Relaxed structures: Ir(001) on NaTaO3(120) (orthorhombic perovskite structure)

The metal film is strained to fit the substrate, and the learned potential PET-MAD placed it. DFT then relaxed the substrate's upper half and the film's two nearest planes, with the rest of the film rigid.

The substrate's slab alone (12 Na, 36 O and 12 Ta atoms), relaxed in r2SCAN+rVV10:
60
Lattice="0 5.4348 0 -13.4578 0 0 0 0 28.2067" pbc="T T F"
O -7.505 2.394 5.5
O -0.742 2.778 5.554
Na -9.677 2.643 6.118
Na -2.933 2.764 6.199
O -9.87 4.863 6.743
O -3.122 0.544 6.775
O -5.266 4.085 6.868
Ta -13.196 2.761 7.011
Ta -6.6 2.755 6.979
O -11.685 1.618 7.057
O -12.685 4.512 7.475
O -5.806 1.216 7.7
Ta -10.954 5.404 8.044
Ta -4.253 5.406 8.034
Na -1.227 0.015 8.257
O -7.878 3.179 8.258
O -0.876 2.279 8.396
Na -7.748 0.028 8.475
O -3.192 3.898 8.657
O -9.702 1.158 8.953
O -10.445 3.878 9.247
O -3.39 1.219 9.373
O -5.603 4.974 9.793
O -12.241 0.422 9.888
Na -12.334 2.703 10.043
Ta -9.039 2.717 9.982
Ta -2.276 2.718 9.986
Na -5.39 2.648 10.107
O -1.087 4.294 10.298
O -7.465 1.577 10.545
O -8.154 4.29 10.795
O -1.099 1.558 11.022
Na -10.234 5.357 11.233
Ta -13.342 0.001 11.331
Ta -6.576 0 11.335
Na -3.275 5.422 11.275
O -3.37 3.144 11.431
O -10.009 2.26 11.528
O -12.269 3.911 11.935
O -5.16 1.153 12.069
O -5.92 3.865 12.358
O -12.387 1.151 12.665
Na -7.9 2.776 12.864
O -1.276 5.008 12.942
O -7.703 0.47 13.069
Na -0.954 2.734 13.052
Ta -11.375 2.703 13.276
Ta -4.675 2.679 13.274
O -9.923 4.09 13.531
O -2.94 1.799 13.853
Ta -2.44 0.044 14.311
Ta -9.02 0.091 14.319
O -3.947 4.334 14.254
O -10.23 1.53 14.45
O -12.529 3.217 14.539
O -5.757 2.142 14.577
Na -12.753 5.428 15.095
Na -5.966 5.343 15.184
O -1.456 0.045 15.781
O -8.148 5.054 15.785

The substrate's slab alone (12 Na, 36 O and 12 Ta atoms), relaxed in r2SCAN+rVV10:
60
Lattice="0 5.4348 0 -13.4578 0 0 0 0 28.2067" pbc="T T F"
O -7.505 2.394 5.5
O -0.742 2.778 5.554
Na -9.677 2.643 6.118
Na -2.933 2.764 6.199
O -9.87 4.863 6.743
O -3.122 0.544 6.775
O -5.266 4.085 6.868
Ta -13.196 2.761 7.011
Ta -6.6 2.755 6.979
O -11.685 1.618 7.057
O -12.685 4.512 7.475
O -5.806 1.216 7.7
Ta -10.954 5.404 8.044
Ta -4.253 5.406 8.034
Na -1.227 0.015 8.257
O -7.878 3.179 8.258
O -0.876 2.279 8.396
Na -7.748 0.028 8.475
O -3.192 3.898 8.657
O -9.702 1.158 8.953
O -10.445 3.878 9.247
O -3.39 1.219 9.373
O -5.603 4.974 9.793
O -12.241 0.422 9.888
Na -12.334 2.703 10.043
Ta -9.039 2.717 9.982
Ta -2.276 2.718 9.986
Na -5.39 2.648 10.107
O -1.087 4.294 10.298
O -7.465 1.577 10.545
O -8.15 4.285 10.798
O -1.111 1.549 11.015
Na -10.223 5.365 11.213
Ta -6.574 0.001 11.337
Ta -13.34 5.434 11.332
Na -3.271 5.428 11.279
O -3.373 3.147 11.429
O -10.014 2.254 11.523
O -12.225 3.939 11.944
O -5.169 1.164 12.07
O -5.91 3.881 12.374
O -12.432 1.192 12.65
Na -7.868 2.751 12.836
O -1.27 4.989 12.932
O -7.738 0.469 13.06
Na -0.934 2.726 13.052
Ta -11.362 2.692 13.284
Ta -4.658 2.686 13.275
O -9.817 3.945 13.611
O -2.927 1.787 13.837
Ta -9.017 0.043 14.335
Ta -2.413 0.041 14.311
O -3.922 4.33 14.266
O -10.349 1.375 14.446
O -12.493 3.259 14.544
O -5.737 2.145 14.578
Na -12.685 0.036 15.134
Na -5.94 5.361 15.19
O -1.414 0.065 15.772
O -8.114 5.114 15.812

The strained film alone (40 Ir atoms), relaxed in r2SCAN+rVV10:
40
Lattice="0 5.4348 0 -13.4578 0 0 0 0 28.2067" pbc="T T F"
Ir -11.164 1.938 18.107
Ir -8.473 1.938 18.107
Ir -5.781 1.938 18.107
Ir -3.09 1.938 18.107
Ir -0.398 1.938 18.107
Ir -11.164 4.655 18.107
Ir -8.473 4.655 18.107
Ir -5.781 4.655 18.107
Ir -3.09 4.655 18.107
Ir -0.398 4.655 18.107
Ir -12.509 0.579 19.937
Ir -9.818 0.579 19.937
Ir -7.126 0.579 19.937
Ir -4.435 0.579 19.937
Ir -1.743 0.579 19.937
Ir -12.509 3.296 19.937
Ir -9.818 3.296 19.937
Ir -7.126 3.296 19.937
Ir -4.435 3.296 19.937
Ir -1.743 3.296 19.937
Ir -11.163 1.938 21.876
Ir -8.472 1.938 21.876
Ir -5.78 1.938 21.876
Ir -3.089 1.938 21.876
Ir -0.397 1.938 21.876
Ir -11.163 4.656 21.876
Ir -8.472 4.656 21.876
Ir -5.78 4.656 21.876
Ir -3.089 4.656 21.876
Ir -0.397 4.656 21.876
Ir -12.509 0.58 23.793
Ir -9.817 0.58 23.793
Ir -7.126 0.58 23.793
Ir -4.434 0.58 23.793
Ir -1.743 0.58 23.793
Ir -12.509 3.297 23.793
Ir -9.817 3.297 23.793
Ir -7.126 3.297 23.793
Ir -4.434 3.297 23.793
Ir -1.743 3.297 23.793
